Relaxed point defects in TbYLi2Te4 (Cm)

Each is one defect in a periodic cell, named by the atoms that it adds and removes. Nearby atoms may have rearranged, and its site needn't be the most stable one. Unless it was free, the lattice is the bulk crystal's, which may come from another functional.

Te in place of one Tb atom (Li12Tb5Te25Y6, charge -2, atomic moments summing to 0.6 μB), loosely relaxed in r2SCAN+rVV10:
48
Lattice="5.8164 -6.5101 7.3909 5.8164 6.5101 7.3909 -8.4969 -6.5101 7.3211" pbc="T T T"
Li 1.031 0.136 2.924
Te -0.68 -2.156 3.586
Te 2.747 -0.219 5.293
Te 2.551 -4.347 5.547
Tb 0.605 -2.112 6.309
Te 1.674 2.243 7.085
Te -1.359 -4.348 7.334
Te 5.745 -2.151 7.416
Te 5.791 2.169 7.377
Y -3.368 -6.537 8.32
Y -3.354 -2.142 8.31
Y 3.64 0.126 8.269
Y 3.664 4.235 8.278
Y 3.762 -4.344 8.441
Te 1.781 -6.574 9.175
Te -5.32 -4.337 9.176
Te 1.792 -2.12 9.181
Te 1.744 2.127 9.86
Li -0.35 -8.635 10.108
Li -0.353 -0.048 10.11
Li -0.206 -4.348 10.174
Li 6.823 -2.309 10.282
Li 6.974 2.168 10.29
Te -2.026 -6.493 11.011
Te -2.017 -2.201 11.01
Te 5.132 -0.018 10.969
Te 5.07 -4.346 11.083
Li -3.87 -4.358 11.819
Li -3.796 -8.74 11.886
Li 3.421 -6.469 11.912
Li 3.423 -2.214 11.883
Li 3.718 2.173 11.98
Te 8.57 -1.954 12.654
Te 1.225 -4.341 12.842
Te 1.207 -8.678 12.908
Te 1.202 -0.005 12.918
Tb -0.731 -6.519 13.731
Tb -0.73 -2.169 13.729
Tb 6.415 -0.073 13.69
Tb -0.77 -10.845 13.766
Te 4.425 -6.53 14.718
Te 4.4 -2.139 14.714
Te 11.57 -0.019 14.797
Y 2.514 -4.341 15.658
Te 0.509 -6.485 16.554
Te 0.502 -2.201 16.554
Te 3.734 -4.337 18.428
Li 2.056 -6.463 19.258

Te in place of one Y atom (Li12Tb6Te25Y5, charge -1), loosely relaxed in r2SCAN+rVV10:
48
Lattice="5.8164 -6.5101 7.3909 5.8164 6.5101 7.3909 -8.4969 -6.5101 7.3211" pbc="T T T"
Li 1.051 -0.004 2.712
Te -0.631 -2.235 3.609
Te 2.619 -0.092 5.554
Te 2.649 -4.288 5.672
Tb 0.567 -2.196 6.312
Te -1.373 -4.389 7.309
Y -3.358 -6.536 8.324
Y -3.344 -2.172 8.339
Y 3.821 4.351 8.323
Y 3.812 -0.472 8.4
Te 3.554 -3.694 8.554
Te -5.271 -4.357 9.212
Te 1.986 1.999 9.165
Te 1.752 -6.757 9.264
Te 1.408 -2.236 9.394
Li 6.885 2.13 10.013
Li -0.211 -4.547 10.123
Li -0.158 -8.663 10.183
Li 6.975 -2.18 10.169
Li -0.26 0.283 10.245
Te -2.028 -6.498 10.999
Te 5.144 -4.308 11.037
Te -1.961 -2.098 10.993
Te 5.184 -0.032 11.066
Li 3.345 -6.553 11.705
Li 3.337 2.141 11.813
Li -3.715 -4.303 11.889
Li -3.758 -8.625 11.952
Li 3.408 -2.149 12.103
Te 1.368 -4.221 12.844
Te 1.391 -8.707 12.86
Te 8.458 -2.194 12.869
Te 1.282 -0.009 12.877
Tb -0.52 -6.414 13.615
Tb -0.678 -10.846 13.741
Tb 6.527 -4.376 13.781
Tb -0.749 -2.162 13.771
Tb 6.522 -0.044 13.839
Te -2.35 -8.525 14.56
Te 4.457 -6.495 14.709
Te -2.713 -4.403 14.665
Te 4.483 -2.203 14.766
Te 11.618 0.012 14.764
Y 2.478 -4.332 15.719
Te 0.551 -6.476 16.581
Te 0.516 -2.189 16.604
Te 3.797 -4.263 18.414
Li 2.101 -6.484 19.335

Te in place of one Y atom (Li12Tb6Te25Y5, charge -3), loosely relaxed in r2SCAN+rVV10:
48
Lattice="5.8164 -6.5101 7.3909 5.8164 6.5101 7.3909 -8.4969 -6.5101 7.3211" pbc="T T T"
Te 0.015 -0.021 0.031
Li 1.041 0.042 2.812
Te -0.671 -2.134 3.756
Te 2.71 -0.044 5.578
Tb 0.811 -2.226 6.464
Te -1.306 -0.01 7.348
Te -1.313 -4.339 7.36
Te 5.819 2.15 7.433
Te 2.836 -4.059 7.476
Y -3.282 -6.513 8.324
Y -3.293 -2.18 8.335
Y 3.825 4.398 8.448
Y 3.842 -0.124 8.485
Te -5.236 -4.351 9.243
Te 1.932 2.134 9.219
Te 1.689 -6.819 9.463
Te 1.665 -1.917 9.525
Li -0.186 -8.739 10.172
Li -0.075 -4.387 10.187
Li -0.255 0.026 10.218
Li 6.509 2.166 10.16
Li 6.867 -2.204 10.26
Te -2.018 -6.492 11.043
Te 5.225 -4.346 11.043
Te -2.027 -2.224 11.057
Te 5.147 -0.039 11.188
Li 3.422 -6.381 11.722
Li 3.45 -2.299 11.8
Li 3.336 2.165 11.835
Li -3.827 -4.36 11.913
Li -3.717 -8.675 11.966
Te 8.525 2.004 12.148
Te 1.303 -8.739 12.928
Te 1.316 -4.317 12.882
Te 1.27 0.05 12.934
Te 8.504 -2.149 12.96
Tb -0.629 -6.522 13.716
Tb 6.511 -4.341 13.712
Tb -0.736 -10.847 13.83
Tb -0.683 -2.137 13.761
Tb 6.754 0.182 13.924
Te 4.529 -2.147 14.711
Te -2.564 -8.614 14.758
Y 2.565 -4.32 15.689
Te 0.62 -6.517 16.514
Te 0.6 -2.151 16.539
Te 3.869 -4.335 18.425
Li 2.144 -6.583 19.349

Te in place of one Y atom (Li12Tb6Te25Y5, charge -2, atomic moments summing to 0.6 μB), loosely relaxed in r2SCAN+rVV10:
48
Lattice="5.8164 -6.5101 7.3909 5.8164 6.5101 7.3909 -8.4969 -6.5101 7.3211" pbc="T T T"
Li 1.047 0.044 2.816
Te -0.661 -2.152 3.752
Te 2.696 -0.057 5.568
Tb 0.812 -2.278 6.463
Te -1.291 -0.022 7.339
Te -1.331 -4.341 7.368
Te 5.823 2.171 7.407
Te 2.797 -4.296 7.664
Y -3.295 -6.519 8.328
Y -3.299 -2.171 8.333
Y 3.872 -0.063 8.442
Y 3.862 4.397 8.431
Te -5.242 -4.348 9.222
Te 1.929 2.162 9.206
Te 1.725 -6.738 9.461
Te 1.727 -1.955 9.47
Li 6.575 2.172 10.148
Li -0.227 -8.746 10.175
Li -0.152 -4.361 10.241
Li 6.863 -2.213 10.239
Li -0.264 0.045 10.191
Te -2.004 -6.49 11.04
Te 5.216 -4.345 11.04
Te -2.005 -2.198 11.043
Te 5.157 -0.017 11.158
Li 3.445 -6.381 11.819
Li 3.464 -2.307 11.85
Li 3.323 2.169 11.84
Li -3.677 -8.635 11.945
Li -3.819 -4.349 11.883
Te 8.541 2.151 12.275
Te 1.297 -8.709 12.902
Te 1.308 -4.337 12.886
Te 1.288 0.032 12.902
Te 8.506 -2.117 12.952
Tb -0.663 -6.536 13.742
Tb 6.521 -4.341 13.689
Tb -0.665 -2.14 13.748
Tb -0.732 -10.848 13.799
Tb 6.648 0.125 13.867
Te -2.625 -8.652 14.743
Te 4.532 -2.149 14.72
Te -2.641 -0.025 14.732
Y 2.56 -4.335 15.685
Te 0.599 -6.515 16.538
Te 0.594 -2.165 16.545
Te 3.871 -4.338 18.409
Li 2.144 -6.558 19.337

Li in place of one Te atom (Li13Tb6Te23Y6, charge +1), loosely relaxed in r2SCAN+rVV10:
48
Lattice="5.8164 -6.5101 7.3909 5.8164 6.5101 7.3909 -8.4969 -6.5101 7.3211" pbc="T T T"
Li 1.139 0 2.784
Te -0.66 -2.156 3.644
Te 2.642 -4.356 5.507
Te 2.698 0.004 5.486
Tb 0.725 -2.175 6.319
Te -1.308 -4.336 7.323
Te 5.792 -2.206 7.36
Te -1.259 -0.003 7.405
Te 5.792 2.209 7.361
Y -3.339 -6.511 8.268
Y -3.335 -2.16 8.269
Y 3.781 -4.445 8.361
Y 3.821 -0.001 8.379
Y 3.781 4.443 8.361
Te -5.272 -4.333 9.136
Te 1.888 -2.215 9.206
Te 1.884 2.212 9.206
Li -0.396 -3.965 10.064
Li 6.97 -2.178 10.188
Li 6.97 2.183 10.191
Li -0.21 0.001 10.254
Li 1.108 -6.505 10.643
Te -1.77 -6.508 10.879
Te 5.158 -4.35 11.035
Te -2.101 -2.091 11.017
Te 5.21 0.001 11.059
Li -3.744 -8.661 11.813
Li -3.743 -4.356 11.814
Li 3.408 -2.15 11.861
Li 3.408 2.155 11.858
Li 3.739 -6.508 12.141
Te 1.302 -8.637 12.759
Te 1.297 -4.387 12.759
Te 1.307 0.004 12.819
Te 8.46 -2.153 12.896
Tb -0.682 -10.848 13.671
Tb -0.721 -6.511 13.748
Tb 6.538 -4.334 13.71
Tb -0.68 -2.171 13.67
Tb 6.533 -0.001 13.786
Te 4.508 -2.177 14.714
Te -2.653 0.001 14.684
Y 2.483 -4.354 15.658
Te 0.524 -6.512 16.53
Te 0.546 -2.18 16.526
Li 5.426 -2.541 17.461
Te 3.717 -4.415 18.408
Li 1.881 -6.507 19.303

Li in place of one Te atom (Li13Tb6Te23Y6, charge +3), loosely relaxed in r2SCAN+rVV10:
48
Lattice="5.8164 -6.5101 7.3909 5.8164 6.5101 7.3909 -8.4969 -6.5101 7.3211" pbc="T T T"
Li 1.072 -0.004 2.853
Te -0.699 -2.219 3.658
Te 2.637 -0.001 5.442
Te 2.569 -4.358 5.536
Tb 0.64 -2.153 6.337
Te 5.739 -2.167 7.329
Te 5.735 2.157 7.329
Te 5.754 -6.511 7.435
Te -1.398 -4.35 7.369
Y -3.476 -6.513 7.987
Y 3.756 -0.008 8.329
Y 3.766 -4.327 8.38
Y -3.353 -2.2 8.357
Y 3.766 4.322 8.379
Te 1.772 -6.513 9.12
Te -5.273 -4.404 9.163
Te 1.824 -2.141 9.203
Te 1.821 2.131 9.206
Li -0.144 -3.82 9.957
Li -0.371 0.004 10.125
Li 6.918 -2.197 10.278
Li 6.917 2.185 10.278
Te 5.117 -4.299 11.044
Te -2.105 -2.208 11.046
Te 5.106 -0.004 10.997
Li 0.746 -6.52 11.42
Li 3.352 -2.148 11.804
Li 3.355 2.136 11.807
Li -4.167 -8.937 11.919
Li 3.697 -6.512 11.946
Li -4.161 -4.077 11.913
Te 1.139 0.004 12.693
Te 1.11 -8.615 12.92
Te 1.105 -4.416 12.916
Te 8.389 -2.157 12.922
Tb -0.796 -10.855 13.738
Tb 6.45 -4.361 13.722
Tb -0.794 -2.169 13.737
Tb 6.386 -0.003 13.659
Tb -0.708 -6.515 14.274
Te 4.425 -6.517 14.732
Te 4.417 -2.16 14.755
Y 2.466 -4.314 15.748
Te 0.541 -2.11 16.556
Te 0.591 -6.513 16.847
Li 5.67 -2.692 17.333
Te 3.715 -4.297 18.444
Li 1.983 -6.509 19.428

Li in place of one Te atom (Li13Tb6Te23Y6, charge +2, atomic moments summing to 0.4 μB), loosely relaxed in r2SCAN+rVV10:
48
Lattice="5.8164 -6.5101 7.3909 5.8164 6.5101 7.3909 -8.4969 -6.5101 7.3211" pbc="T T T"
Li 1.087 -0.004 2.836
Te -0.713 -2.203 3.661
Te 2.575 -4.361 5.513
Te 2.621 -0.003 5.465
Tb 0.637 -2.166 6.339
Te 5.734 -2.176 7.34
Te 5.74 2.172 7.336
Te 5.765 -6.514 7.41
Te -1.378 -4.348 7.395
Y -3.415 -6.515 8.182
Y -3.377 -2.184 8.339
Y 3.742 -0.001 8.339
Y 3.772 -4.334 8.364
Y 3.775 4.326 8.363
Te 1.803 -6.518 9.105
Te -5.3 -4.377 9.185
Te 1.82 -2.151 9.203
Te 1.818 2.147 9.203
Li -0.177 -3.887 10.038
Li -0.314 -0.001 10.188
Li 6.92 -2.172 10.259
Li 6.914 2.174 10.263
Te 5.105 -4.312 11.046
Te 5.081 -0.003 11.018
Te -2.097 -2.159 11.05
Li 0.568 -6.514 11.338
Li 3.313 -2.167 11.85
Li -4.082 -8.906 11.9
Li -4.086 -4.124 11.899
Li 3.309 2.157 11.852
Li 3.602 -6.509 11.976
Te 1.233 0 12.829
Te 1.173 -8.638 12.886
Te 1.174 -4.387 12.876
Te 8.391 -2.15 12.903
Tb -0.749 -10.858 13.732
Tb 6.456 -4.35 13.725
Tb -0.748 -2.166 13.727
Tb 6.392 -0.001 13.669
Tb -0.767 -6.516 14.049
Te 4.44 -6.511 14.754
Te 4.436 -2.172 14.772
Y 2.437 -4.337 15.728
Te 0.513 -2.146 16.575
Te 0.519 -6.514 16.702
Li 5.636 -2.621 17.409
Te 3.725 -4.346 18.441
Li 1.981 -6.504 19.337

Tb in place of one Te atom (Li12Tb7Te23Y6, charge +1), relaxed in r2SCAN+rVV10:
48
Lattice="5.8164 -6.5101 7.3909 5.8164 6.5101 7.3909 -8.4969 -6.5101 7.3211" pbc="T T T"
Li 1.063 0.126 2.82
Te -1.082 -1.75 3.695
Te 2.576 -4.299 5.509
Te 2.67 0.048 5.509
Tb 0.634 -2.101 6.303
Te -8.443 -6.523 7.339
Te -1.325 -4.32 7.297
Te 5.709 -2.192 7.352
Te -1.223 0.036 7.544
Y 3.966 4.334 8.141
Y -3.336 -6.532 8.277
Y 3.728 -4.395 8.402
Y -3.295 -2.189 8.41
Y 3.821 0.076 8.418
Te -5.253 -4.379 9.205
Te 1.826 -2.119 9.169
Te 1.783 2.553 9.285
Li -0.215 -4.067 10.002
Li 6.965 -2.012 10.132
Li 7.121 2.015 10.119
Li -0.249 -0.052 10.351
Tb 1.64 -7.252 10.495
Te -1.495 -6.688 10.75
Te 5.253 -4.138 11.003
Te -2.037 -2.239 11.088
Te 5.173 0.134 11.088
Li 3.362 -2.047 11.74
Li -3.865 -8.831 11.899
Li -4.01 -4.206 11.918
Li 3.367 2.224 11.885
Li 3.882 -5.942 12.389
Te 1.373 -4.572 12.685
Te 8.432 -2.105 12.814
Te 1.262 -0.011 12.857
Te 1.28 -8.801 13.045
Tb -0.721 -6.595 13.71
Tb -0.615 -2.279 13.696
Tb -0.77 -10.876 13.754
Tb 6.544 -4.27 13.76
Tb 6.538 0.031 13.855
Te 4.406 -2.179 14.562
Te -2.649 -4.386 14.667
Y 2.45 -4.407 15.65
Te 0.502 -6.543 16.544
Te 0.531 -2.206 16.564
Li 5.058 -2.722 17.177
Te 3.632 -4.504 18.454
Li 1.895 -6.576 19.304

Tb in place of one Te atom (Li12Tb7Te23Y6, charge +3, atomic moments summing to 1 μB), loosely relaxed in r2SCAN+rVV10:
48
Lattice="5.8164 -6.5101 7.3909 5.8164 6.5101 7.3909 -8.4969 -6.5101 7.3211" pbc="T T T"
Li 1.096 0.073 2.84
Te -0.72 -2.071 3.647
Te 2.57 -4.279 5.48
Te 2.627 0.085 5.476
Tb 0.631 -2.075 6.322
Te 5.717 -2.036 7.325
Te 5.748 2.222 7.337
Te 5.728 -6.437 7.371
Te -1.352 -4.27 7.442
Y 3.735 -4.214 8.323
Y 3.791 4.453 8.341
Y -3.358 -6.45 8.356
Y -3.388 -2.101 8.358
Y 3.738 0.12 8.359
Te 1.765 2.36 9.084
Te 1.772 -6.385 9.226
Te 1.791 -2.041 9.202
Te -5.276 -4.297 9.312
Li -0.424 -0.296 9.967
Tb -0.4 -8.291 10.194
Li -0.073 -4.021 10.181
Li 6.91 -2.075 10.249
Li 6.889 2.253 10.215
Te 5.081 -4.247 10.983
Te 5.068 0.066 11.036
Te -2.099 -2.191 11.066
Li 0.783 2.026 11.393
Li 3.258 -2.121 11.743
Li -4.116 -8.754 11.934
Li 3.371 -6.395 11.898
Li -4.122 -4.037 12.012
Li 3.722 2.272 12.078
Te 1.207 -4.296 12.846
Te 1.216 -8.678 12.867
Te 8.367 -2.049 12.905
Te 1.216 0.042 12.976
Tb 6.408 -4.269 13.636
Tb 6.41 0.104 13.696
Tb -0.706 -6.436 13.772
Tb -0.729 -2.128 13.76
Tb -0.783 -10.796 13.998
Te 4.409 -6.441 14.699
Te 4.383 -2.098 14.656
Y 2.398 -4.289 15.696
Te 0.475 -6.448 16.571
Te 0.514 -2.09 16.624
Te 3.839 -4.272 18.447
Li 1.888 -6.562 19.278

Tb in place of one Te atom (Li12Tb7Te23Y6, charge +5), loosely relaxed in r2SCAN+rVV10:
48
Lattice="5.8164 -6.5101 7.3909 5.8164 6.5101 7.3909 -8.4969 -6.5101 7.3211" pbc="T T T"
Tb 1.067 -0.001 2.879
Te -0.776 -2.217 3.547
Te 2.583 -4.31 5.464
Te 2.483 0.004 5.529
Tb 0.497 -2.212 6.358
Te -1.436 -4.32 7.254
Te 5.779 -2.237 7.375
Te 5.771 2.238 7.377
Y -3.324 -6.51 8.011
Y 3.527 -4.165 8.33
Y -3.416 -2.128 8.273
Y 3.526 4.168 8.333
Y 3.842 0.001 8.406
Te -5.415 -4.427 9.042
Te 1.845 -6.508 9.152
Te 1.699 -2.052 9.182
Te 1.702 2.056 9.184
Li -0.323 -8.743 10.087
Li -0.327 -4.272 10.085
Li -0.374 0.001 10.085
Li 6.931 -2.049 10.186
Li 6.929 2.055 10.181
Li -4.508 -6.512 10.755
Te -1.999 -6.51 10.846
Te 5.038 -4.289 10.939
Te -2.153 -2.091 10.988
Te 5.081 0 11.049
Li 3.245 -6.508 11.814
Li 3.196 -2.052 11.864
Li 3.199 2.056 11.859
Li -3.689 -8.95 12.069
Li -3.7 -4.065 12.071
Te 1.137 0.002 12.708
Te 1.276 -8.613 12.757
Te 1.277 -4.401 12.757
Te 8.399 -2.191 12.856
Tb -0.618 -10.702 13.483
Tb -0.622 -2.319 13.483
Tb -0.789 -6.505 13.611
Tb 6.315 -4.291 13.749
Tb 6.462 0.004 13.703
Te 4.386 -2.186 14.648
Te 4.366 -6.508 14.653
Y 2.402 -4.375 15.665
Te 0.4 -2.079 16.429
Te 0.403 -6.506 16.471
Te 3.667 -4.419 18.382
Li 1.69 -6.509 18.947

Tb in place of one Te atom (Li12Tb7Te23Y6, charge -1), loosely relaxed in r2SCAN+rVV10:
48
Lattice="5.8164 -6.5101 7.3909 5.8164 6.5101 7.3909 -8.4969 -6.5101 7.3211" pbc="T T T"
Li 1.083 -0.083 2.796
Te -0.55 -2.313 3.613
Te 2.641 -4.378 5.349
Te 2.683 -0.044 5.5
Tb 0.736 -2.258 6.387
Te -1.433 -4.314 7.156
Te 5.717 2.194 7.384
Te -1.226 -0.043 7.548
Y 3.929 -4.37 8.108
Y -3.402 -2.134 8.237
Y -3.294 -6.505 8.268
Y 3.826 -0.126 8.406
Y 3.702 4.44 8.394
Te -5.27 -4.345 9.186
Te 1.852 2.106 9.182
Te 1.801 -2.523 9.303
Li -0.764 -3.796 9.758
Li 6.921 -2.184 10.235
Li 6.951 2.015 10.151
Tb 1.647 -5.807 10.298
Li -0.203 0.053 10.373
Te -1.527 -6.339 10.775
Te 4.847 -4.649 11.055
Te -2.154 -2.005 11.054
Te 5.167 -0.096 11.107
Li 3.372 2.091 11.71
Li -3.918 -8.768 11.881
Li -3.802 -4.201 11.918
Li 3.364 -2.189 11.873
Li 3.878 -6.989 12.37
Te 1.404 -8.452 12.659
Te 8.385 -2.214 12.885
Te 1.282 0.005 12.863
Te 1.294 -4.259 12.974
Tb -0.629 -10.764 13.715
Tb -0.686 -6.463 13.744
Tb 6.456 -4.416 13.711
Tb -0.744 -2.154 13.753
Tb 6.611 0.002 13.946
Te -2.653 -8.659 14.68
Te 4.49 -2.203 14.682
Te -2.64 -0.006 14.673
Y 2.515 -4.343 15.764
Te 0.511 -6.495 16.57
Te 0.585 -2.145 16.567
Li 5.588 -2.406 17.321
Te 3.822 -4.27 18.448
Li 1.922 -6.423 19.268

Tb in place of one Te atom (Li12Tb7Te23Y6, charge -3), loosely relaxed in r2SCAN+rVV10:
48
Lattice="5.8164 -6.5101 7.3909 5.8164 6.5101 7.3909 -8.4969 -6.5101 7.3211" pbc="T T T"
Li 1.473 0.006 2.777
Te -0.562 -2.111 3.6
Te 2.666 0.007 5.493
Te 2.802 -4.4 5.672
Tb 0.725 -2.203 6.383
Te -1.327 -4.342 7.314
Te -1.318 -0.001 7.291
Tb 4.725 -6.514 7.464
Y -3.392 -6.506 8.281
Y -3.331 -2.18 8.268
Y 3.893 0.005 8.339
Y 3.765 -3.837 8.516
Y 3.74 3.839 8.5
Te 2.051 -6.515 9.224
Te -5.28 -4.3 9.245
Te 1.66 -1.979 9.297
Te 1.663 1.969 9.309
Li -0.092 -8.698 10.195
Li -0.095 -4.316 10.195
Li 6.948 -2.198 10.208
Li 6.941 2.187 10.186
Li -0.32 0.001 10.285
Te -1.919 -6.51 10.936
Te 5.246 -4.403 11.002
Te -2.019 -2.224 11.006
Te 5.226 0.001 11.074
Li -3.733 -4.402 11.843
Li -3.737 -8.613 11.852
Li 3.294 -6.517 11.939
Li 3.319 -2.12 11.906
Li 3.344 2.141 11.9
Te 1.257 -8.776 12.876
Te 1.263 -4.24 12.87
Te 1.276 0.009 12.876
Te 8.613 -2.097 13.047
Tb -0.652 -6.503 13.687
Tb -0.929 -11.055 13.842
Tb 6.543 -4.302 13.786
Tb -0.909 -1.965 13.84
Tb 6.511 0.007 13.811
Te -2.608 -8.594 14.683
Te -2.615 -4.412 14.675
Te 4.488 -2.159 14.706
Y 2.488 -4.331 15.654
Te 0.523 -6.512 16.559
Te 0.542 -2.209 16.634
Te 3.791 -4.279 18.393
Li 2.214 -6.504 18.758

Tb in place of one Te atom (Li12Tb7Te23Y6, charge +2, atomic moments summing to 1.5 μB), loosely relaxed in r2SCAN+rVV10:
48
Lattice="5.8164 -6.5101 7.3909 5.8164 6.5101 7.3909 -8.4969 -6.5101 7.3211" pbc="T T T"
Li 1.097 0.07 2.842
Te -0.726 -2.072 3.655
Te 2.563 -4.282 5.48
Te 2.624 0.082 5.483
Tb 0.626 -2.084 6.332
Te 5.712 -2.032 7.318
Te 5.746 2.228 7.323
Te 5.737 -6.438 7.382
Te -1.361 -4.258 7.43
Y 3.732 -4.238 8.311
Y -3.4 -2.108 8.342
Y 3.792 4.458 8.347
Y -3.31 -6.484 8.375
Y 3.746 0.12 8.372
Te 1.762 2.359 9.088
Te 1.778 -6.391 9.236
Te 1.797 -2.051 9.209
Te -5.266 -4.319 9.312
Li -0.425 -0.318 9.991
Tb -0.443 -8.305 10.139
Li -0.072 -4.033 10.193
Li 6.915 -2.058 10.248
Li 6.895 2.257 10.206
Te 5.097 -4.243 10.973
Te 5.093 0.086 11.036
Te -2.107 -2.204 11.068
Li 0.751 2.044 11.384
Li 3.29 -2.102 11.725
Li -4.115 -8.768 11.904
Li 3.372 -6.376 11.899
Li -4.137 -4.043 12.01
Li 3.689 2.259 12.075
Te 1.201 -8.655 12.853
Te 1.21 -4.287 12.856
Te 8.368 -2.043 12.916
Te 1.237 0.061 12.96
Tb 6.399 -4.264 13.641
Tb -0.693 -6.422 13.805
Tb -0.718 -2.106 13.762
Tb 6.384 0.086 13.756
Tb -0.782 -10.789 13.987
Te 4.371 -2.117 14.589
Te 4.418 -6.44 14.721
Y 2.432 -4.248 15.719
Te 0.488 -6.444 16.578
Te 0.488 -2.091 16.617
Te 3.826 -4.299 18.462
Li 1.896 -6.563 19.269

Tb in place of one Te atom (Li12Tb7Te23Y6, charge +4, atomic moments summing to 0.4 μB), relaxed in r2SCAN+rVV10:
48
Lattice="5.8164 -6.5101 7.3909 5.8164 6.5101 7.3909 -8.4969 -6.5101 7.3211" pbc="T T T"
Li 1.088 0.079 2.836
Te -0.728 -2.054 3.642
Te 2.577 -4.272 5.472
Te 2.63 0.089 5.472
Tb 0.626 -2.07 6.314
Te 5.72 -2.039 7.313
Te 5.721 -6.432 7.376
Te -1.367 -4.272 7.421
Te 5.732 2.232 7.356
Y 3.73 -4.208 8.314
Y 3.795 4.464 8.338
Y -3.401 -6.415 8.36
Y -3.341 -2.111 8.381
Y 3.745 0.086 8.353
Te 1.772 2.333 9.07
Te 1.767 -6.374 9.215
Te 1.78 -2.05 9.198
Te -5.292 -4.268 9.3
Li -0.42 -0.298 9.954
Tb -0.23 -8.462 10.061
Li -0.093 -4.014 10.159
Li 6.871 2.276 10.237
Li 6.904 -2.076 10.258
Te 5.061 -4.228 10.978
Te 5.062 0.065 11.03
Te -2.101 -2.174 11.081
Li 0.818 1.979 11.412
Li 3.231 -2.11 11.731
Li -4.112 -8.751 11.931
Li 3.378 -6.389 11.9
Li -4.12 -4.037 12.011
Li 3.756 2.28 12.054
Te 1.146 -8.62 12.851
Te 1.179 -4.32 12.856
Te 8.365 -2.059 12.905
Te 1.22 0.028 12.997
Tb 6.404 -4.287 13.599
Tb 6.416 0.111 13.67
Tb -0.741 -2.13 13.779
Tb -0.707 -6.397 13.942
Tb -0.807 -10.795 13.986
Te 4.404 -6.437 14.692
Te 4.368 -2.081 14.657
Y 2.407 -4.282 15.698
Te 0.496 -6.45 16.634
Te 0.521 -2.087 16.634
Te 3.869 -4.278 18.433
Li 1.878 -6.553 19.32

Tb in place of one Te atom (Li12Tb7Te23Y6, charge -2, atomic moments summing to 0.7 μB), relaxed in r2SCAN+rVV10:
48
Lattice="5.8164 -6.5101 7.3909 5.8164 6.5101 7.3909 -8.4969 -6.5101 7.3211" pbc="T T T"
Li 0.967 0.001 2.589
Te -0.683 -2.127 3.77
Te 2.642 -4.309 5.573
Te 2.569 0.002 5.658
Tb 0.649 -2.234 6.503
Te -1.322 -4.356 7.429
Te 5.796 -2.158 7.481
Te 5.795 2.161 7.48
Y -3.433 -2.45 8.314
Y -3.281 -6.51 8.375
Y 3.915 -4.432 8.393
Y 3.853 0.002 8.442
Y 3.911 4.432 8.396
Te 1.839 -6.507 9.349
Te -5.433 -4.46 9.337
Te 1.893 -2.231 9.31
Te 1.891 2.234 9.314
Li -0.099 -8.597 10.301
Li -0.093 -4.414 10.303
Li 6.873 -2.214 10.284
Li 0.498 0.001 10.277
Li 6.872 2.216 10.285
Te -1.99 -6.506 11.136
Te -2.057 -2.247 11.124
Te 5.136 -4.384 11.159
Te 5.177 0 11.161
Li 3.349 -2.19 11.919
Li 3.349 2.188 11.926
Li -3.912 -8.531 11.954
Li 3.281 -6.508 12.035
Li -3.915 -4.482 11.951
Te 1.188 -8.745 12.97
Te 1.187 -4.262 12.972
Te 8.457 -2.199 12.966
Te 1.274 0.002 12.981
Tb -0.829 -10.955 13.913
Tb -0.71 -6.506 13.906
Tb 6.464 -4.276 13.896
Tb -0.837 -2.055 13.917
Tb 6.464 0.002 13.915
Te 4.384 -6.508 14.83
Te 4.495 -2.154 14.824
Y 2.379 -4.056 15.709
Te 0.685 -6.511 16.711
Te 0.38 -2.045 16.73
Li 3.429 -6.508 17.255
Te 3.758 -4.255 18.513
Tb 2.079 -6.506 20.125

Tb in place of one Li atom (Li11Tb7Te24Y6, charge +1, atomic moments summing to 0.5 μB), loosely relaxed in r2SCAN+rVV10:
48
Lattice="5.8164 -6.5101 7.3909 5.8164 6.5101 7.3909 -8.4969 -6.5101 7.3211" pbc="T T T"
Li 1.044 -0.041 2.781
Te -0.655 -2.185 3.685
Te 2.638 -4.336 5.539
Te 2.599 -0.011 5.52
Tb 0.641 -2.192 6.403
Te -1.359 -4.346 7.364
Te -1.344 -0.008 7.362
Te 5.838 2.166 7.438
Y -3.353 -6.55 8.272
Y -3.355 -2.175 8.309
Y 3.816 -4.341 8.397
Y 3.816 -0.022 8.388
Y 3.822 4.362 8.423
Te 1.844 -6.518 9.237
Te -5.321 -4.371 9.17
Te 1.851 -2.177 9.25
Te 1.882 2.163 9.223
Li -0.113 0.097 10.149
Li -0.118 -8.777 10.157
Li -0.125 -4.344 10.18
Li 6.862 -2.141 10.176
Li 7.005 2.164 10.377
Te -1.991 -6.526 11.011
Te -1.966 -2.131 10.997
Te 5.174 -4.341 11.061
Te 5.156 0.002 11.07
Li -3.807 -8.764 11.865
Li 3.37 -6.497 11.891
Tb -3.884 -4.319 11.898
Li 3.364 -2.183 11.892
Li 3.364 2.169 11.889
Te 1.288 -8.68 12.85
Te 1.284 -4.339 12.865
Te 8.421 -2.147 12.925
Te 1.277 0.014 12.853
Tb -0.692 -10.848 13.688
Tb -0.664 -2.162 13.742
Tb -0.632 -6.534 13.755
Tb 6.423 -4.348 13.794
Tb 6.442 0.039 13.777
Te -2.686 -8.683 14.693
Te 4.475 -2.173 14.757
Te 11.617 -0.001 14.761
Y 2.462 -4.354 15.718
Te 0.512 -6.529 16.606
Te 0.521 -2.179 16.598
Te 3.823 -4.339 18.397
Li 2.016 -6.429 19.252
